Relaxed crystal structures

NaBi(CO3)2 (Pmc21), relaxed in rev-vdW-DF2:
{"group": "Pmc2_1", "cell": {"a": 5.05, "b": 7.966, "c": 5.937}, "sites": [["Bi", "2a", 0, 0.8193, 0.2455], ["Na", "2b", 0.5, 0.6527, 0.7776], ["C", "2a", 0, 0.4839, 0.0982], ["O", "2a", 0, 0.3215, 0.0849], ["O", "4c", 0.22, 0.5667, 0.1123], ["C", "2b", 0.5, 0.011, 0.9127], ["O", "2b", 0.5, 0.1713, 0.8796], ["O", "4c", 0.2762, 0.9309, 0.9204]]}

AgBi(CO3)2 (R3m), relaxed in rev-vdW-DF2:
{"group": "R3m", "cell": {"a": 5.035, "c": 16.359}, "sites": [["Bi", "3a", 0, 0, 0], ["Ag", "3a", 0, 0, 0.5057], ["C", "3a", 0, 0, 0.2326], ["O", "9b", -0.1484, 0.1484, 0.2287], ["C", "3a", 0, 0, 0.7193], ["O", "9b", -0.1482, 0.1482, 0.717]]}

KBi(CO3)2 (P21), relaxed in rev-vdW-DF2:
{"group": "P2_1", "cell": {"a": 5.757, "b": 7.427, "c": 7.008, "beta": 99.03}, "sites": [["K", "2a", 0.0306, 0, 0.4624], ["Bi", "2a", 0.3999, 0.3545, 0.1615], ["C", "2a", 0.0211, 1.004, 0.0062], ["C", "2a", 0.4979, 0.7106, 0.4422], ["O", "2a", 0.0175, 0.4258, 0.1644], ["O", "2a", 0.1606, 0.519, 0.906], ["O", "2a", 0.229, 0.0545, 0.079], ["O", "2a", 0.3066, 0.72, 0.5086], ["O", "2a", 0.313, 0.2872, 0.461], ["O", "2a", 0.473, 0.128, 0.7164]]}

CsBi(CO3)2 (P21), relaxed in rev-vdW-DF2:
{"group": "P2_1", "cell": {"a": 5.321, "b": 7.27, "c": 8.339, "beta": 98.5}, "sites": [["Cs", "2a", -0.0007, 0, 0.3254], ["Bi", "2a", 0.4151, 0.5009, 0.1889], ["C", "2a", 0.0178, 0.192, -0.0424], ["C", "2a", 0.528, 0.798, 0.515], ["O", "2a", 0.0006, 0.5923, 0.1753], ["O", "2a", 0.1868, 0.7217, 0.9816], ["O", "2a", 0.2406, 0.2522, 0.0177], ["O", "2a", 0.3315, 0.788, 0.5853], ["O", "2a", 0.2652, 0.3733, 0.4049], ["O", "2a", 0.4619, 0.2455, 0.6325]]}

KBi(CO3)2 (P21), relaxed in rev-vdW-DF2:
{"group": "P2_1", "cell": {"a": 5.192, "b": 6.339, "c": 8.129, "beta": 91.87}, "sites": [["K", "2a", -0.0047, 0, 0.3318], ["Bi", "2a", 0.4598, 0.4839, 0.1829], ["C", "2a", -0.0016, 0.1588, -0.0317], ["C", "2a", 0.5035, 0.8139, 0.4936], ["O", "2a", 0.0215, 0.5942, 0.1836], ["O", "2a", 0.2113, 0.679, 0.9512], ["O", "2a", 0.2266, 0.1897, 0.0337], ["O", "2a", 0.2917, 0.8248, 0.5686], ["O", "2a", 0.2817, 0.3441, 0.4218], ["O", "2a", 0.4872, 0.2877, 0.6656]]}

RbBi(CO3)2 (P21), relaxed in rev-vdW-DF2:
{"group": "P2_1", "cell": {"a": 5.253, "b": 6.678, "c": 8.166, "beta": 93.29}, "sites": [["Rb", "2a", -0.0029, 0, 0.3231], ["Bi", "2a", 0.4437, 0.4908, 0.1842], ["C", "2a", 0.0068, 0.1682, -0.0443], ["C", "2a", 0.5055, 0.8064, 0.4989], ["O", "2a", 0.0134, 0.5814, 0.1879], ["O", "2a", 0.202, 0.7, 0.9715], ["O", "2a", 0.2319, 0.2126, 0.0178], ["O", "2a", 0.2986, 0.8119, 0.5724], ["O", "2a", 0.2814, 0.351, 0.4183], ["O", "2a", 0.4852, 0.2711, 0.6583]]}

CsBi(CO3)2 (P21), relaxed in r2SCAN+rVV10:
{"group": "P2_1", "cell": {"a": 5.201, "b": 7.277, "c": 8.126, "beta": 96.83}, "sites": [["Cs", "2a", 0.0185, 0, 0.3234], ["Bi", "2a", 0.4305, 0.4994, 0.1848], ["C", "2a", 0.0037, 0.197, -0.0417], ["C", "2a", 0.5314, 0.7949, 0.5163], ["O", "2a", 0.0131, 0.5938, 0.1742], ["O", "2a", 0.2054, 0.7308, 0.9795], ["O", "2a", 0.2292, 0.2554, 0.0164], ["O", "2a", 0.3304, 0.7804, 0.5889], ["O", "2a", 0.2674, 0.3782, 0.4048], ["O", "2a", 0.4484, 0.2385, 0.6318]]}

TlBi(CO3)2 (P21), relaxed in rev-vdW-DF2:
{"group": "P2_1", "cell": {"a": 5.189, "b": 6.796, "c": 8.127, "beta": 93.05}, "sites": [["Tl", "2a", -0.008, 0, 0.3327], ["Bi", "2a", 0.4458, 0.491, 0.178], ["C", "2a", 0.0088, 0.1706, -0.0478], ["C", "2a", 0.5068, 0.8011, 0.4983], ["O", "2a", 0.011, 0.5741, 0.1869], ["O", "2a", 0.203, 0.7055, 0.9754], ["O", "2a", 0.2363, 0.2197, 0.0105], ["O", "2a", 0.2945, 0.8029, 0.5705], ["O", "2a", 0.2824, 0.3551, 0.4176], ["O", "2a", 0.4748, 0.2612, 0.6572]]}

CsBi(CO3)2 (P-1), relaxed in rev-vdW-DF2:
{"group": "P-1", "cell": {"a": 8.656, "b": 8.837, "c": 8.878, "alpha": 97.72, "beta": 96.28, "gamma": 116.54}, "sites": [["Cs", "2i", 0.2415, 0.0325, 0.0357], ["Cs", "2i", 0.244, 0.1904, 0.5252], ["Bi", "2i", 0.2455, 0.7166, 0.5364], ["Bi", "2i", 0.2618, 0.5226, 0.047], ["C", "2i", 0.0008, 0.2754, 0.7879], ["C", "2i", 0.0183, 0.2842, 0.2898], ["C", "2i", 0.4116, 0.5994, 0.7656], ["C", "2i", 0.4479, 0.8668, 0.2565], ["O", "2i", 0.0389, 0.6256, 0.1184], ["O", "2i", 0.0548, 0.4201, 0.3961], ["O", "2i", 0.0914, 0.8079, 0.3477], ["O", "2i", 0.1112, 0.2885, 0.1865], ["O", "2i", 0.1164, 0.8585, 0.702], ["O", "2i", 0.1398, 0.2623, 0.8389], ["O", "2i", 0.2776, 0.6234, 0.7931], ["O", "2i", 0.3997, 0.7309, 0.3218], ["O", "2i", 0.4424, 0.8383, 0.1092], ["O", "2i", 0.4552, 0.6104, 0.6326], ["O", "2i", 0.4927, 0.5652, 0.8772], ["O", "2i", 0.4932, 0.0173, 0.3355]]}

CsBi(CO3)2 (C2/c), relaxed in rev-vdW-DF2:
{"group": "C2/c", "cell": {"a": 9.315, "b": 9.73, "c": 7.439, "beta": 112.21}, "sites": [["Cs", "4e", 0, 0.1074, 0.25], ["Bi", "4e", 0, 0.5898, 0.25], ["C", "8f", 0.2175, 0.3851, 0.2505], ["O", "8f", 0.0756, 0.3912, 0.1121], ["O", "8f", 0.1865, 0.2072, 0.7429], ["O", "8f", 0.2538, 0.0175, 0.6196]]}
